Relaxed structures: Fm-3m ZrB12(100) on Pna21 MgSiN2(010)

1 cell of ZrB12(100) on 1 of MgSiN2(010), with [01-1] along [001]; the film is strained by +0.7% and −4.8% in the plane and +1.2% along its normal. The learned potential PET-MAD placed the film on the substrate, for up to three pairs of terminations. DFT then relaxed up to 6 Å on each side of the interface, with the rest of the substrate held and the rest of the film rigid, and the same atoms of each slab alone.

The interface (36 B, 12 Mg, 24 N, 12 Si and 3 Zr atoms), relaxed in r2SCAN+rVV10:
87
Lattice="4.9739 0 0 0 5.2609 0 0 0 43.2" pbc="T T F"
N 2.893 2.103 6.843
Mg 4.916 2.171 7
N 0.722 0.272 7.239
Si 2.347 0.647 7.336
N 3.202 4.99 8.467
Mg 2.475 3.116 8.577
Si 4.932 4.886 8.638
N 0.377 3.203 8.82
N 0.383 0.575 10.059
Si 4.906 2.266 10.237
Mg 2.491 0.452 10.301
N 3.179 2.385 10.43
N 0.697 2.888 11.664
Mg 4.971 4.82 11.842
Si 2.422 3 11.859
N 2.87 4.688 12.052
N 2.87 2.057 13.272
Si 2.422 0.37 13.464
Mg 4.971 2.189 13.481
N 0.694 0.257 13.657
N 3.18 5.004 14.889
Mg 2.485 3.072 15.065
Si 4.909 4.891 15.082
N 0.383 3.204 15.274
N 0.383 0.573 16.494
Mg 2.485 0.441 16.704
Si 4.909 2.261 16.687
N 3.18 2.373 16.879
N 0.694 2.888 18.112
Si 2.422 3 18.304
Mg 4.971 4.82 18.287
N 2.87 4.688 18.497
N 2.87 2.057 19.717
Si 2.419 0.371 19.908
Mg 4.967 2.19 19.924
N 0.69 0.259 20.109
N 3.174 5.005 21.329
Mg 2.471 3.081 21.499
Si 4.899 4.899 21.538
N 0.374 3.211 21.72
N 0.363 0.582 22.951
Mg 2.452 0.456 23.126
Si 4.884 2.259 23.108
N 3.166 2.359 23.307
N 0.682 2.951 24.501
Si 2.435 3.032 24.712
N 2.854 4.701 24.848
Mg 0.018 4.911 24.85
B 0.713 2.377 25.97
B 2.837 0.132 26.149
B 2.47 1.891 26.417
B 1.151 0.868 26.551
B 0.038 3.257 27.268
B 3.666 4.604 27.397
B 0.398 4.941 27.486
B 3.385 2.857 27.56
B 1.053 3.853 28.735
B 4.402 0.431 28.763
B 4.467 2.169 28.755
B 2.687 3.929 28.77
Zr 1.924 1.265 28.98
B 0.289 3.019 30.047
B 3.545 3.031 30.041
B 0.27 4.79 30.046
B 3.513 4.814 30.022
B 1.055 0.388 31.259
B 2.769 0.394 31.258
B 1.053 2.162 31.262
B 2.767 2.17 31.261
B 0.227 1.24 32.523
B 3.573 1.258 32.534
B 1.929 3.076 32.513
Zr 4.403 3.913 32.508
B 1.918 4.788 32.544
B 1.036 2.192 33.734
B 1.042 0.4 33.832
B 2.763 0.409 33.838
B 2.764 2.195 33.782
B 0.247 3.08 34.909
B 3.507 3.044 35.053
B 0.305 4.851 35.151
B 3.466 4.892 35.184
Zr 1.913 1.361 35.944
B 4.44 0.663 36.171
B 2.551 3.818 36.215
B 4.551 2.373 36.358
B 0.896 3.65 36.404

The slab of Pna21 MgSiN2(010) alone (12 Mg, 24 N and 12 Si atoms), relaxed in r2SCAN+rVV10:
48
Lattice="4.9739 0 0 0 5.2609 0 0 0 32" pbc="T T F"
N 2.893 2.103 6.958
Mg 4.916 2.171 7.114
N 0.722 0.272 7.353
Si 2.347 0.647 7.45
N 3.202 4.99 8.581
Mg 2.475 3.116 8.691
Si 4.932 4.886 8.753
N 0.377 3.203 8.935
N 0.383 0.575 10.173
Mg 2.491 0.452 10.416
Si 4.906 2.266 10.351
N 3.179 2.385 10.545
N 0.697 2.888 11.779
Si 2.422 3 11.973
Mg 4.971 4.82 11.957
N 2.87 4.688 12.166
N 2.87 2.057 13.386
Si 2.422 0.37 13.579
Mg 4.971 2.189 13.596
N 0.694 0.257 13.771
N 3.18 5.004 15.004
Mg 2.485 3.072 15.179
Si 4.909 4.891 15.196
N 0.383 3.204 15.389
N 0.383 0.573 16.609
Mg 2.485 0.441 16.818
Si 4.909 2.261 16.802
N 3.18 2.373 16.994
N 0.694 2.888 18.226
Si 2.422 3 18.419
Mg 4.971 4.82 18.402
N 2.87 4.688 18.611
N 2.87 2.057 19.831
Si 2.423 0.369 20.032
Mg 4.972 2.185 20.041
N 0.694 0.255 20.224
N 3.178 5.016 21.462
Mg 2.491 3.081 21.593
Si 4.907 4.894 21.655
N 0.382 3.201 21.829
N 0.381 0.57 23.072
Mg 2.474 0.483 23.317
Si 4.933 2.255 23.254
N 3.2 2.357 23.427
Si 2.342 3.28 24.556
N 0.717 2.909 24.651
Mg 4.918 4.808 24.897
N 2.893 4.737 25.049

The strained slab of Fm-3m ZrB12(100) alone (36 B and 3 Zr atoms), relaxed in r2SCAN+rVV10:
39
Lattice="4.9739 0 0 0 5.2609 0 0 0 23.04" pbc="T T F"
B 1.246 0.747 6.546
B 2.463 1.878 6.548
B 2.805 0.311 6.569
B 0.905 2.313 6.555
B 0.018 3.298 7.437
B 3.692 4.585 7.447
B 3.342 2.906 7.588
B 0.374 4.972 7.585
B 4.345 0.448 8.837
B 4.365 2.179 8.836
B 1.036 3.915 8.844
B 2.671 3.949 8.845
Zr 1.861 1.304 9.117
B 0.255 3.027 10.111
B 3.459 4.856 10.098
B 3.513 3.074 10.16
B 0.206 4.803 10.158
B 1.002 0.418 11.35
B 2.716 0.424 11.348
B 1 2.193 11.352
B 2.715 2.2 11.352
B 0.174 1.27 12.614
B 3.521 1.289 12.624
B 1.876 3.107 12.603
Zr 4.351 3.944 12.598
B 1.865 4.819 12.634
B 0.984 2.223 13.825
B 0.989 0.431 13.922
B 2.711 0.44 13.928
B 2.712 2.226 13.873
B 0.194 3.11 14.999
B 3.455 3.074 15.143
B 0.252 4.881 15.241
B 3.414 4.922 15.274
Zr 1.861 1.392 16.034
B 4.387 0.693 16.261
B 2.499 3.849 16.306
B 4.498 2.404 16.448
B 0.844 3.68 16.495

The interface (36 B, 12 Mg, 24 N, 12 Si and 3 Zr atoms), relaxed in r2SCAN+rVV10:
87
Lattice="4.9739 0 0 0 5.2609 0 0 0 43.2" pbc="T T F"
N 0.668 2.891 6.83
Mg 4.923 4.757 6.986
Si 2.206 3.144 7.31
N 2.91 4.677 7.252
N 2.884 2.048 8.434
Si 2.416 0.367 8.619
Mg 4.939 2.175 8.602
N 0.69 0.256 8.805
N 3.176 5.019 10.058
Si 4.907 4.893 10.238
Mg 2.484 3.079 10.257
N 0.373 3.203 10.431
N 0.381 0.576 11.651
Si 4.909 2.261 11.848
Mg 2.485 0.441 11.865
N 3.18 2.373 12.04
N 0.694 2.888 13.273
Mg 4.971 4.82 13.449
Si 2.422 3 13.465
N 2.87 4.688 13.658
N 2.87 2.057 14.878
Si 2.422 0.37 15.071
Mg 4.971 2.189 15.088
N 0.694 0.257 15.263
N 3.18 5.004 16.496
Mg 2.485 3.072 16.671
Si 4.909 4.891 16.688
N 0.383 3.204 16.881
N 0.383 0.573 18.101
Mg 2.485 0.441 18.31
Si 4.909 2.261 18.293
N 3.18 2.373 18.486
N 0.694 2.888 19.718
Si 2.423 2.999 19.911
Mg 0 4.819 19.901
N 2.868 4.688 20.112
N 2.87 2.055 21.317
Si 2.427 0.373 21.528
Mg 4.963 2.177 21.527
N 0.698 0.258 21.727
N 3.187 5.013 22.954
Mg 2.473 3.083 23.1
Si 4.912 4.861 23.131
N 0.388 3.178 23.302
N 0.369 0.522 24.589
Mg 2.572 0.425 24.829
Si 4.926 2.325 24.779
N 3.188 2.414 24.87
B 0.475 5.016 25.963
B 2.543 2.583 26.169
B 0.859 3.095 26.387
B 1.878 4.399 26.644
B 4.653 0.42 27.329
B 3.283 1.781 27.468
B 2.993 0.007 27.554
B 4.971 2.102 27.6
B 0.66 0.986 28.807
B 2.303 1.054 28.832
B 3.989 2.844 28.835
B 4.055 4.573 28.804
Zr 1.524 3.665 29.028
B 4.86 0.148 30.111
B 3.142 0.16 30.107
B 4.837 1.922 30.111
B 3.114 1.956 30.085
B 0.651 2.782 31.328
B 2.365 2.788 31.326
B 0.649 4.557 31.33
B 2.364 4.564 31.33
B 1.525 0.209 32.581
Zr 4 1.046 32.576
B 1.514 1.922 32.612
B 4.797 3.634 32.592
B 3.17 3.653 32.602
B 0.633 4.587 33.803
B 0.638 2.795 33.9
B 2.359 2.803 33.907
B 2.36 4.59 33.851
B 4.817 0.213 34.977
B 3.104 0.177 35.122
B 4.875 1.984 35.219
B 3.063 2.025 35.252
Zr 1.509 3.756 36.012
B 4.036 3.057 36.239
B 2.148 0.952 36.284
B 4.147 4.768 36.426
B 0.493 0.783 36.473

The slab of Pna21 MgSiN2(010) alone (12 Mg, 24 N and 12 Si atoms), relaxed in r2SCAN+rVV10:
48
Lattice="4.9739 0 0 0 5.2609 0 0 0 32" pbc="T T F"
N 0.668 2.891 6.952
Mg 4.923 4.757 7.108
Si 2.206 3.144 7.432
N 2.91 4.677 7.374
N 2.884 2.048 8.556
Si 2.416 0.367 8.741
Mg 4.939 2.175 8.724
N 0.69 0.256 8.927
N 3.176 5.019 10.18
Mg 2.484 3.079 10.379
Si 4.907 4.893 10.36
N 0.373 3.203 10.554
N 0.381 0.576 11.773
Mg 2.485 0.441 11.987
Si 4.909 2.261 11.97
N 3.18 2.373 12.163
N 0.694 2.888 13.395
Si 2.422 3 13.588
Mg 4.971 4.82 13.571
N 2.87 4.688 13.78
N 2.87 2.057 15
Si 2.422 0.37 15.193
Mg 4.971 2.189 15.21
N 0.694 0.257 15.385
N 3.18 5.004 16.618
Mg 2.485 3.072 16.793
Si 4.909 4.891 16.81
N 0.383 3.204 17.003
N 0.383 0.573 18.223
Mg 2.485 0.441 18.433
Si 4.909 2.261 18.416
N 3.18 2.373 18.608
N 0.694 2.888 19.841
Si 2.423 2.999 20.04
Mg 4.966 4.814 20.012
N 2.868 4.687 20.232
N 2.858 2.06 21.459
Si 2.415 0.367 21.649
Mg 4.968 2.18 21.629
N 0.682 0.24 21.823
N 3.171 5.002 23.081
Mg 2.45 3.082 23.298
Si 4.899 4.892 23.266
N 0.394 3.21 23.452
N 0.423 0.582 24.631
Si 4.69 2.114 24.581
Mg 2.435 0.497 24.905
N 3.153 2.363 25.069

The interface (36 B, 12 Mg, 24 N, 12 Si and 3 Zr atoms), relaxed in r2SCAN+rVV10:
87
Lattice="4.9739 0 0 0 5.2609 0 0 0 43.2" pbc="T T F"
N 0.668 2.891 6.789
Mg 4.923 4.757 6.944
N 2.91 4.677 7.211
Si 2.206 3.144 7.269
N 2.884 2.048 8.393
Si 2.416 0.367 8.578
Mg 4.939 2.175 8.561
N 0.69 0.256 8.764
N 3.176 5.019 10.017
Mg 2.484 3.079 10.216
Si 4.907 4.893 10.196
N 0.373 3.203 10.39
N 0.381 0.576 11.609
Mg 2.485 0.441 11.824
Si 4.909 2.261 11.807
N 3.18 2.373 11.999
N 0.694 2.888 13.232
Si 2.422 3 13.424
Mg 4.971 4.82 13.407
N 2.87 4.688 13.617
N 2.87 2.057 14.837
Si 2.422 0.37 15.03
Mg 4.971 2.189 15.046
N 0.694 0.257 15.222
N 3.18 5.004 16.454
Mg 2.485 3.072 16.63
Si 4.909 4.891 16.647
N 0.383 3.204 16.84
N 0.383 0.573 18.059
Mg 2.485 0.441 18.269
Si 4.909 2.261 18.252
N 3.18 2.373 18.445
N 0.694 2.888 19.677
Si 2.423 2.998 19.874
Mg 4.97 4.818 19.853
N 2.867 4.687 20.06
N 2.87 2.057 21.291
Si 2.417 0.368 21.469
Mg 0.001 2.185 21.484
N 0.689 0.257 21.672
N 3.176 4.997 22.889
Mg 2.505 3.074 23.123
Si 4.902 4.881 23.094
N 0.411 3.204 23.259
N 0.347 0.542 24.507
Mg 2.403 0.467 24.642
Si 4.96 2.237 24.645
N 3.246 2.34 24.916
B 3.512 2.932 26.285
B 0.48 2.95 26.461
B 2.028 4.219 26.629
Zr 4.581 5.231 26.903
B 2.079 0.555 27.047
B 1.105 1.725 27.731
B 2.951 1.728 27.785
B 1.171 3.475 27.941
B 2.922 3.472 27.886
B 0.381 0.913 29.056
B 3.65 0.914 29.091
B 0.407 4.378 29.132
B 3.662 4.358 29.116
B 2.838 0.045 30.376
B 1.213 0.064 30.373
B 4.527 1.79 30.376
B 4.523 3.509 30.398
Zr 2.042 2.696 30.479
B 0.401 0.927 31.663
B 3.66 0.928 31.661
B 0.403 4.41 31.665
B 3.665 4.411 31.666
B 1.191 1.796 32.869
B 2.905 1.768 32.891
B 2.876 3.542 32.871
B 1.161 3.569 32.891
Zr 4.52 0.039 33.925
B 2.054 0.905 34.163
B 3.7 2.641 34.164
B 0.366 2.695 34.165
B 2.008 4.435 34.165
B 1.029 1.63 35.399
B 3.034 3.708 35.393
B 2.674 2.035 35.58
B 1.389 3.307 35.581
B 0.152 0.595 36.403
B 3.911 4.742 36.403
B 3.569 1.062 36.468
B 0.489 4.276 36.47

The strained slab of Fm-3m ZrB12(100) alone (36 B and 3 Zr atoms), relaxed in r2SCAN+rVV10:
39
Lattice="4.9739 0 0 0 5.2609 0 0 0 23.04" pbc="T T F"
B 0.604 2.843 6.535
B 1.97 4.082 6.554
B 3.911 2.706 6.693
B 2.067 0.527 6.8
Zr 4.598 5.109 6.971
B 3.038 1.589 7.723
B 1.216 1.635 7.751
B 2.976 3.429 7.886
B 1.288 3.387 8.017
B 0.48 0.844 9.087
B 3.722 0.836 9.081
B 3.722 4.303 9.139
B 0.478 4.305 9.168
B 4.567 1.709 10.38
B 4.564 3.431 10.416
B 2.913 5.248 10.392
B 1.285 5.256 10.402
Zr 2.093 2.586 10.516
B 0.46 0.851 11.687
B 3.718 0.852 11.685
B 0.462 4.334 11.689
B 3.723 4.335 11.69
B 1.25 1.72 12.893
B 2.964 1.692 12.915
B 1.22 3.493 12.915
B 2.934 3.466 12.895
Zr 4.578 5.224 13.949
B 2.113 0.829 14.186
B 0.425 2.619 14.188
B 3.758 2.564 14.187
B 2.067 4.359 14.188
B 1.087 1.554 15.423
B 3.093 3.632 15.417
B 2.733 1.959 15.604
B 1.447 3.231 15.604
B 0.21 0.519 16.427
B 3.97 4.666 16.427
B 3.628 0.986 16.491
B 0.547 4.199 16.494
